Relaxed point defects in AgCuIn2S4 (I-4)

Each is one defect in a periodic cell, named by the atoms that it adds and removes. Nearby atoms may have rearranged, and its site needn't be the most stable one. Unless it was free, the lattice is the bulk crystal's, which may come from another functional.

In in place of one S atom (Ag6Cu6In13S23, charge -2, atomic moments summing to 0.5 μB), loosely relaxed in r2SCAN+rVV10:
48
Lattice="2.8213 -8.464 -5.6565 2.8213 8.464 -5.6565 8.464 -2.8213 5.6565" pbc="T T T"
Cu 5.797 -2.748 -8.479
Cu 5.268 3.081 -8.113
S 4.443 -4.111 -7.265
S 7.081 -1.521 -7.086
S 4.259 1.413 -6.957
Ag 2.917 -2.917 -5.689
Ag 8.578 -2.87 -5.612
In 5.741 -0.104 -5.642
In 5.481 -5.786 -5.526
In 3.372 -7.008 -4.232
S 12.696 -4.48 -4.152
S 7.188 -4.353 -4.167
S 7.154 1.308 -4.175
S 4.255 4.388 -4.202
S 4.218 -1.353 -4.138
S 9.911 -1.297 -4.126
In 5.531 -8.212 -2.952
In 5.704 -2.902 -2.867
Cu 8.488 -0.01 -2.852
In 5.669 2.837 -2.865
Cu 8.504 -5.646 -2.819
In 11.368 -2.835 -2.832
Cu 2.941 0.052 -2.844
S 9.748 -9.896 -1.62
S 1.605 -1.323 -1.555
S 7.287 -7.022 -1.459
S 4.154 -4.307 -1.478
S 9.845 -4.297 -1.503
S 7.178 -1.362 -1.534
S 4.186 1.437 -1.541
S 9.778 1.368 -1.534
S 7.216 4.269 -1.531
Ag 10.959 5.257 -0.342
Ag 5.708 -5.726 -0.054
Ag 5.564 -0.053 -0.078
In 8.587 -8.448 0.039
In 8.53 -2.798 -0.04
In 2.94 -2.722 0.019
In 8.378 2.716 0.003
Ag 11.244 0.113 0.068
S 6.961 -4.065 1.395
S 9.957 -1.515 1.517
S 6.947 1.42 1.498
S 9.89 -6.998 1.595
S 4.308 -1.454 1.572
In 8.389 -5.487 2.842
Cu 5.634 -2.825 2.779
In 8.543 0.052 2.867

In in place of one Ag atom (Ag5Cu6In13S24, charge +2), relaxed in r2SCAN+rVV10:
48
Lattice="2.8213 -8.464 -5.6565 2.8213 8.464 -5.6565 8.464 -2.8213 5.6565" pbc="T T T"
Cu 5.655 -2.809 -8.506
In 8.494 -0.072 -8.418
S 4.318 -4.122 -7.18
S 4.354 1.476 -7.176
S 6.914 -1.47 -7.149
In 5.697 -5.568 -5.733
Ag 8.406 -2.86 -5.653
In 14.103 -2.821 -5.655
In 5.621 0.011 -5.628
In 11.228 0.056 -5.602
Ag 2.837 2.779 -5.642
In 5.712 5.569 -5.588
S 4.192 -6.968 -4.194
S 12.734 -4.31 -4.186
S 9.776 -1.326 -4.185
S 7.118 1.314 -4.161
S 4.163 4.317 -4.154
S 7.079 -4.348 -4.124
S 4.148 -1.306 -4.137
In 11.221 2.78 -2.865
Cu 2.827 -5.642 -2.846
Cu 8.473 -5.631 -2.844
In 5.641 -2.786 -2.822
In 11.227 -2.749 -2.774
Cu 2.811 -0.005 -2.805
Cu 8.463 -0.002 -2.842
In 5.643 2.801 -2.841
Cu 8.47 5.627 -2.823
S 9.794 -9.919 -1.486
S 7.165 -6.993 -1.535
S 4.126 -4.29 -1.535
S 9.77 -4.292 -1.524
S 1.5 -1.37 -1.46
S 7.159 -1.339 -1.506
S 4.131 1.344 -1.504
S 9.784 1.309 -1.498
S 7.13 4.299 -1.51
In 8.412 2.773 -0.077
Ag 5.638 -5.643 -0.014
Ag 11.275 -5.609 0.003
In 8.45 -2.824 -0.019
Ag 5.665 0.019 -0.005
S 9.943 -7.132 1.507
S 6.987 -4.132 1.494
S 4.33 -1.499 1.511
S 9.938 -1.548 1.5
S 7.009 1.519 1.513
In 8.541 0.037 2.759

In in place of one Ag atom (Ag5Cu6In13S24, charge +1, atomic moments summing to 0.7 μB), relaxed in r2SCAN+rVV10:
48
Lattice="2.8213 -8.464 -5.6565 2.8213 8.464 -5.6565 8.464 -2.8213 5.6565" pbc="T T T"
Cu 5.656 -2.819 -8.499
In 8.508 -0.037 -8.436
S 4.335 -4.15 -7.158
S 6.938 -1.466 -7.171
S 4.337 1.475 -7.173
In 5.691 -5.592 -5.682
Ag 8.436 -2.838 -5.668
In 5.637 0.009 -5.656
Ag 2.823 2.802 -5.652
Ag 8.45 2.809 -5.651
In 11.238 0.04 -5.629
In 5.695 5.576 -5.628
S 4.174 -1.307 -4.163
S 9.785 -1.316 -4.168
S 4.164 4.323 -4.157
S 4.234 -6.931 -4.127
S 12.67 -4.364 -4.099
S 7.116 -4.32 -4.135
S 7.113 1.3 -4.147
In 11.265 2.774 -2.863
Cu 2.824 -5.645 -2.83
Cu 8.471 -5.633 -2.838
In 5.642 -2.801 -2.825
In 11.215 -2.783 -2.766
Cu 2.833 0.014 -2.841
Cu 8.466 -0.001 -2.825
In 5.636 2.805 -2.839
S 9.735 -9.847 -1.561
S 1.583 -1.43 -1.558
S 7.16 -6.972 -1.513
S 4.151 -4.303 -1.523
S 9.74 -4.297 -1.484
S 7.151 -1.345 -1.5
S 4.125 1.35 -1.506
S 9.776 1.339 -1.5
S 7.138 4.3 -1.524
Ag 11.28 -5.625 0.004
In 8.432 -2.82 0.012
Ag 5.647 0.002 -0.002
In 8.418 2.802 -0.049
In 11.277 5.623 -0.024
S 9.949 -7.17 1.493
S 6.982 -4.147 1.514
S 4.301 -1.512 1.495
S 9.926 -1.52 1.505
S 6.979 1.526 1.489
Cu 5.644 -2.826 2.824
In 8.504 0.06 2.773

In in place of one Cu atom (Ag6Cu5In13S24, charge +2), relaxed in r2SCAN+rVV10:
48
Lattice="2.8213 -8.464 -5.6565 2.8213 8.464 -5.6565 8.464 -2.8213 5.6565" pbc="T T T"
Cu 5.631 -2.836 -8.485
In 5.638 2.814 -8.482
In 8.528 -0.074 -8.42
S 4.315 -4.168 -7.17
S 6.934 -1.488 -7.171
S 4.21 1.362 -7.065
In 5.719 -5.575 -5.74
Ag 2.872 -2.762 -5.703
Ag 8.458 -2.836 -5.659
In 11.229 -0.079 -5.722
In 5.706 -0.06 -5.594
Ag 8.53 2.745 -5.599
In 5.565 5.706 -5.574
S 4.264 -7.062 -4.269
S 12.756 -4.354 -4.158
S 9.795 -1.307 -4.153
S 7.122 -4.348 -4.139
S 4.171 -1.319 -4.141
S 7.114 1.316 -4.139
S 4.164 4.315 -4.132
In 11.196 -2.918 -2.909
In 5.73 -2.756 -2.87
Cu 8.484 -5.65 -2.842
Cu 2.838 0.021 -2.844
Cu 8.462 0.007 -2.83
In 5.66 2.829 -2.806
In 11.197 2.91 -2.755
S 9.783 -9.944 -1.53
S 7.167 -6.988 -1.522
S 9.741 -4.305 -1.491
S 1.547 -1.343 -1.531
S 7.17 -1.325 -1.489
S 4.143 1.343 -1.518
S 9.759 1.35 -1.512
S 7.164 4.304 -1.505
S 4.231 -4.202 -1.391
Ag 11.224 5.564 -0.067
In 8.472 -2.798 0.007
Ag 5.645 0.017 0.002
In 8.44 2.812 -0.004
Ag 11.217 0.061 0.056
S 9.829 -7.049 1.408
S 6.981 -4.111 1.48
S 4.315 -1.51 1.493
S 9.937 -1.516 1.514
S 6.994 1.506 1.5
Cu 5.647 -2.824 2.818
In 8.464 0.003 2.808

In in place of one Cu atom (Ag6Cu5In13S24, charge +1, atomic moments summing to 0.7 μB), relaxed in r2SCAN+rVV10:
48
Lattice="2.8213 -8.464 -5.6565 2.8213 8.464 -5.6565 8.464 -2.8213 5.6565" pbc="T T T"
Cu 5.634 -2.827 -8.482
In 8.513 -0.081 -8.454
In 5.621 2.799 -8.483
S 4.327 -4.178 -7.175
S 6.934 -1.482 -7.163
S 4.125 1.29 -6.997
In 5.735 -5.602 -5.742
Ag 2.888 -2.762 -5.706
Ag 8.457 -2.832 -5.66
In 11.217 -0.029 -5.718
In 5.663 -0.079 -5.593
Ag 8.535 2.746 -5.603
In 5.608 5.722 -5.596
S 4.325 -7.115 -4.331
S 12.745 -4.357 -4.157
S 9.804 -1.31 -4.163
S 7.119 1.294 -4.165
S 7.122 -4.343 -4.141
S 4.18 -1.353 -4.102
S 4.178 4.347 -4.146
In 11.186 -2.923 -2.882
In 5.678 2.835 -2.856
Cu 8.468 -5.66 -2.84
In 5.753 -2.758 -2.817
Cu 2.844 0.019 -2.834
Cu 8.485 0.015 -2.842
In 11.195 2.928 -2.788
Cu 8.454 5.633 -2.816
S 4.185 1.352 -1.552
S 9.758 -9.935 -1.512
S 7.129 -6.994 -1.547
S 9.721 -4.322 -1.491
S 1.538 -1.346 -1.53
S 7.216 -1.299 -1.481
S 9.768 1.365 -1.52
S 7.155 4.289 -1.499
S 4.288 -4.155 -1.351
Ag 11.213 5.568 -0.064
In 8.48 -2.805 0.017
Ag 5.637 0.002 -0.005
In 8.439 2.799 -0.001
Ag 11.215 0.079 0.062
S 9.771 -6.976 1.361
S 6.959 -4.082 1.485
S 4.338 -1.515 1.509
S 9.935 -1.513 1.533
S 6.986 1.498 1.507
In 8.452 -0.008 2.827

One Cu vacancy (Ag16Cu15In32S64, charge -1), relaxed in r2SCAN+rVV10:
127
Lattice="11.2854 11.2854 0 -11.2854 11.2854 0 0 11.2854 11.3129" pbc="T T T"
In -2.82 2.866 0.041
Ag -0.044 5.564 0.046
In 2.807 8.448 0.008
In -8.468 8.474 0.003
Ag -5.648 11.256 0.013
In -8.485 14.062 0.044
Ag 5.649 16.927 0.021
In -2.817 19.759 0.01
Ag -11.223 11.333 0.055
S 1.343 7.142 1.504
S -4.293 7.171 1.522
S -7.016 9.781 1.522
S -1.363 9.776 1.503
S 4.274 9.782 1.498
S -4.301 12.807 1.511
S 1.346 12.8 1.505
S 6.986 12.794 1.501
S -7.008 15.436 1.497
S -1.366 15.423 1.506
S 4.281 15.418 1.513
S -4.295 18.445 1.502
S 1.342 18.45 1.505
S -1.363 21.087 1.5
S -1.362 4.092 1.56
S -9.952 12.86 1.573
In -2.798 5.631 2.799
Cu -0.003 8.449 2.826
Cu -5.646 8.479 2.839
Cu 5.64 8.475 2.818
In -8.51 11.316 2.803
In -2.829 11.288 2.824
In 2.818 11.291 2.835
Cu -5.67 14.118 2.829
Cu 0 14.116 2.829
Cu 5.67 14.122 2.838
In -2.833 16.932 2.835
In 2.813 16.937 2.825
Cu -0.002 19.786 2.825
In -8.493 16.903 2.86
In -2.804 22.613 2.86
S -6.965 12.756 4.149
S -1.306 12.754 4.145
S 4.342 12.758 4.148
S -10.019 15.459 4.108
S -6.942 18.394 4.132
S -1.299 18.398 4.139
S 4.34 18.393 4.15
S -4.332 21.114 4.144
S -1.243 24.049 4.081
S -1.318 7.116 4.155
S -4.325 9.823 4.169
S 1.309 9.819 4.156
S -4.333 15.459 4.164
S 1.317 15.463 4.163
S 6.98 15.465 4.168
S 1.328 21.1 4.173
Ag -8.517 14.142 5.608
In -11.253 16.915 5.617
Ag -8.449 19.72 5.647
Ag -2.83 19.732 5.64
In -0.049 22.578 5.615
In 5.625 22.577 5.65
Ag -2.748 25.318 5.606
In -0.001 11.287 5.66
Ag -2.82 14.082 5.67
Ag 2.83 14.08 5.67
In -5.658 16.928 5.657
In -0.01 16.923 5.66
In 5.65 16.917 5.651
Ag 2.824 19.718 5.671
Ag 8.482 19.737 5.676
In -5.638 22.568 5.657
S 1.442 23.883 7.129
S -1.464 26.917 7.136
S -1.472 9.999 7.178
S -4.19 12.596 7.169
S 1.451 12.607 7.173
S -7.126 15.618 7.157
S -1.475 15.621 7.172
S 4.171 15.627 7.166
S -4.188 18.244 7.161
S 1.455 18.229 7.174
S 7.101 18.243 7.164
S -9.831 18.254 7.159
S -7.119 21.271 7.163
S -1.48 21.258 7.157
S 4.165 21.27 7.166
S -4.177 23.898 7.151
In -0.005 8.472 8.488
Cu -2.809 11.32 8.51
Cu 2.817 11.296 8.494
In -5.651 14.117 8.488
In -0.009 14.115 8.518
In 5.636 14.108 8.488
Cu -8.47 16.941 8.477
Cu -2.826 16.938 8.492
Cu 2.814 16.917 8.504
Cu 8.482 16.929 8.467
In -5.651 19.757 8.486
In -0.011 19.755 8.482
In 5.636 19.756 8.486
Cu -2.823 22.58 8.476
Cu 2.795 22.594 8.461
In -0.009 25.397 8.455
S -4.14 15.583 9.808
S 1.524 15.564 9.831
S -7.154 18.288 9.818
S -1.499 18.279 9.822
S 4.136 18.282 9.817
S -9.78 21.229 9.814
S -4.126 21.219 9.803
S 1.523 21.213 9.795
S 7.163 21.221 9.801
S -7.145 23.928 9.821
S -1.502 23.927 9.809
S 4.121 23.928 9.806
S -4.112 26.857 9.791
S 1.512 26.857 9.794
S -1.511 29.573 9.816
S -1.515 12.66 9.85
In -2.828 19.739 11.312
Ag 0.007 22.54 11.305
Ag 5.646 22.561 11.308
In -2.824 25.383 11.311
In 2.815 25.395 11.312
Ag -5.63 28.18 11.306
Ag 0.006 28.193 11.308

One Ag vacancy (Ag15Cu16In32S64, charge -1), relaxed in r2SCAN+rVV10:
127
Lattice="11.2854 11.2854 0 -11.2854 11.2854 0 0 11.2854 11.3129" pbc="T T T"
Ag 0.001 5.611 0
In 2.822 8.457 0.001
Ag 0.007 11.275 -0.001
Ag 5.675 11.279 0.005
In -8.542 14.052 0.026
In -2.825 14.109 0
Ag -5.634 16.919 0.02
In -2.744 19.804 0.029
S -10.035 12.686 1.405
S -1.242 21.188 1.384
S -1.356 4.114 1.505
S -4.295 7.159 1.51
S 1.348 7.157 1.505
S -7.016 9.775 1.51
S -1.362 9.777 1.501
S 4.287 9.782 1.5
S -4.297 12.802 1.504
S 1.352 12.806 1.508
S 7.015 12.804 1.516
S -7.03 15.406 1.479
S -1.356 15.428 1.497
S 4.29 15.42 1.505
S -4.263 18.468 1.487
S 1.352 18.465 1.513
In -2.817 5.628 2.812
In 2.82 5.635 2.824
Cu -5.646 8.478 2.827
Cu -0.001 8.469 2.829
Cu 5.661 8.475 2.818
In -8.52 11.317 2.774
In -2.823 11.292 2.829
In 2.819 11.287 2.831
Cu -11.24 14.056 2.782
Cu -5.662 14.116 2.812
Cu 0.001 14.121 2.828
Cu 5.656 14.106 2.825
In -2.824 16.944 2.822
In 2.818 16.947 2.812
Cu -0.048 19.813 2.776
In -2.759 22.541 2.771
S -1.308 7.103 4.143
S -6.961 12.742 4.128
S -1.304 12.756 4.149
S 4.337 12.755 4.148
S -9.983 15.458 4.141
S -4.333 15.466 4.143
S -6.943 18.396 4.136
S -1.292 18.404 4.131
S 4.341 18.397 4.149
S -4.309 21.123 4.137
S -1.304 24.041 4.147
S -4.323 9.821 4.159
S 1.312 9.823 4.159
S 1.322 15.472 4.153
S 6.961 15.462 4.16
S 1.317 21.101 4.152
Ag -8.46 14.097 5.64
Ag -2.813 19.74 5.641
In 0.002 22.566 5.64
Ag -2.799 8.458 5.664
In -5.649 11.291 5.65
In -0.003 11.284 5.674
Ag -2.825 14.099 5.662
Ag 2.815 14.089 5.665
In -11.278 16.932 5.661
In -5.645 16.925 5.654
In -0.008 16.92 5.659
In 5.642 16.924 5.657
Ag -8.449 19.741 5.662
Ag 2.831 19.754 5.653
In -5.637 22.561 5.651
Ag -2.809 25.369 5.658
S -1.472 9.982 7.169
S -4.172 12.587 7.171
S 1.464 12.598 7.166
S -7.113 15.624 7.167
S -1.464 15.61 7.174
S 4.169 15.627 7.162
S -4.182 18.246 7.159
S 1.464 18.247 7.155
S 7.109 18.242 7.156
S -9.83 18.261 7.171
S -7.119 21.279 7.177
S -1.471 21.271 7.161
S 4.184 21.264 7.17
S -4.19 23.891 7.163
S 1.466 23.882 7.157
S -1.468 26.91 7.165
Cu -2.77 11.335 8.533
In -5.63 14.113 8.486
In -0.038 14.057 8.533
In 5.622 14.107 8.501
Cu -8.462 16.95 8.486
Cu -2.823 16.926 8.484
Cu 2.817 16.933 8.485
Cu 8.472 16.944 8.487
In -5.659 19.749 8.487
In -11.251 19.809 8.537
In -0.004 19.754 8.481
In 5.661 19.756 8.501
Cu -8.521 22.527 8.534
Cu -2.827 22.58 8.481
Cu 2.831 22.578 8.483
In 0.003 25.394 8.482
S -4.106 15.552 9.819
S 1.513 15.561 9.794
S -7.168 18.309 9.832
S -1.507 18.285 9.811
S 4.139 18.282 9.811
S -4.134 21.219 9.805
S 1.52 21.217 9.802
S 7.179 21.219 9.804
S -7.173 23.928 9.809
S -1.508 23.93 9.811
S 4.145 23.929 9.815
S -4.126 26.865 9.801
S 1.518 26.865 9.804
S -1.504 29.589 9.803
S -1.394 12.539 9.914
S -9.893 21.324 9.92
In -2.768 14.032 11.282
Ag -5.636 16.915 11.299
In -2.83 19.744 11.31
In -8.522 19.818 11.284
Ag -5.667 22.562 11.311
In 2.825 25.392 11.311
Ag 0.01 28.232 11.31
